Relaxed structures: In0.75Ga0.25As0.75Sb0.25/Al0.5Ga0.5As0.375Sb0.625 on InP(001)

Each layer is strained to the substrate's lattice, and an alloy is one quasirandom cell.

Bulk In0.75Ga0.25As0.75Sb0.25, strained in its (001) plane (12 As, 4 Ga, 12 In and 4 Sb atoms), relaxed in r2SCAN+rVV10:
32
Lattice="8.3226 0 0 0 8.3226 0 0 0 12.5951" pbc="T T T"
Ga 4.091 4.142 0.715
Ga 4.15 0.021 0.794
In 0.098 4.04 0.777
In 8.309 0.097 0.876
As 2.19 0.031 2.274
As 6.116 0.019 2.297
As 2.216 4.134 2.292
Sb 6.14 4.155 2.322
In 2.152 2.067 3.883
In 2.142 6.261 3.855
In 6.178 1.985 4.008
In 6.192 6.35 3.991
As 0.044 2.069 5.432
As 0.043 6.256 5.445
As 4.113 1.973 5.579
As 4.124 6.359 5.596
In 0.08 0.009 7.045
Ga 4.092 0.031 7.044
In 4.113 4.144 7.017
In 0.057 4.154 7.026
As 2.202 0.027 8.558
As 2.104 4.14 8.648
Sb 6.137 0.096 8.672
Sb 6.224 4.054 8.77
In 2.227 6.276 10.129
In 2.129 2.048 10.229
Ga 6.181 2.05 10.431
In 6.075 6.262 10.369
As 8.273 2.03 11.718
Sb 0.062 6.269 11.799
As 4.19 2.061 11.916
As 4.072 6.261 12.014

A superlattice of the two layers (14 Al, 26 As, 16 Ga, 18 In and 22 Sb atoms), relaxed in r2SCAN:
96
Lattice="8.3226 0 0 0 8.3226 0 0 0 36.9559" pbc="T T T"
In 0.107 4.203 0.844
Ga 4.085 4.171 0.779
Ga 4.195 8.312 0.819
In 8.277 8.285 0.824
As 2.173 8.296 2.232
As 2.22 4.186 2.345
As 6.139 8.304 2.328
Sb 6.14 4.185 2.366
In 2.125 2.037 3.833
In 2.159 6.287 3.917
In 6.211 1.981 4
In 6.187 6.347 4.055
As 0.059 2.064 5.441
As 4.108 1.965 5.531
As 0.048 6.261 5.482
As 4.128 6.361 5.65
Ga 4.097 0.057 7.042
In 0.061 4.149 7.039
In 4.115 4.114 7.015
In 0.081 0.016 7.065
As 2.212 0.038 8.553
Sb 6.132 0.102 8.676
As 2.111 4.136 8.652
Sb 6.223 4.046 8.782
In 2.235 6.284 10.113
In 2.132 2.045 10.225
Ga 6.179 2.039 10.442
In 6.065 6.267 10.373
As 8.281 1.999 11.706
Sb 0.07 6.295 11.782
As 4.181 2.054 11.915
As 4.059 6.269 12.017
In 0.121 4.035 13.301
Ga 4.084 4.138 13.292
Ga 4.132 0.027 13.404
In 0.012 0.098 13.496
Sb 6.17 4.149 14.83
As 2.197 0.045 14.936
As 6.115 0.032 14.881
As 2.201 4.111 14.856
In 2.119 6.209 16.434
In 2.15 2.112 16.535
In 6.212 6.32 16.502
In 6.183 2.024 16.555
As 0.011 6.234 18.034
As 0.002 2.092 18.067
As 4.157 6.223 18.101
As 4.166 2.094 18.191
Al 8.243 4.172 19.431
Al 0.004 8.315 19.372
Al 4.163 8.293 19.432
Ga 4.224 4.185 19.519
As 6.258 4.173 20.921
Sb 2.063 4.182 21.007
Sb 2.069 8.309 20.977
Sb 6.258 8.31 20.997
Al 6.231 2.221 22.425
Al 6.252 6.1 22.455
Al 2.095 2.06 22.551
Ga 2.076 6.269 22.58
Sb 8.291 2.096 24.05
Sb 4.194 2.1 24.11
Sb 4.186 6.222 24.104
Sb 8.299 6.22 24.107
Al 8.191 0.025 25.651
Ga 0.094 4.13 25.656
Ga 4.053 4.166 25.706
Ga 4.279 8.319 25.682
Sb 2.066 0.008 27.125
As 2.047 4.137 27.144
Sb 6.259 4.149 27.121
As 6.26 0.028 27.16
Al 6.251 2.006 28.645
Ga 2.069 2.169 28.641
Ga 1.976 6.134 28.578
Ga 6.331 6.319 28.552
As 4.172 2.12 29.998
As 8.309 2.099 30.037
Sb 4.168 6.226 30.014
As 8.297 6.221 30.035
Al 0.007 0.001 31.367
Al 4.141 0.126 31.411
Ga 4.259 4.074 31.506
Al 8.218 4.155 31.453
Sb 2.074 0.023 32.979
Sb 6.236 0.019 32.968
Sb 2.087 4.143 32.972
As 6.243 4.129 32.963
Al 6.195 6.123 34.418
Al 6.223 2.188 34.485
Ga 2.14 6.25 34.516
Al 2.091 2.076 34.586
Sb 8.312 6.225 35.951
Sb 8.295 2.102 36.063
Sb 4.182 6.239 36.143
Sb 4.178 2.082 36.175
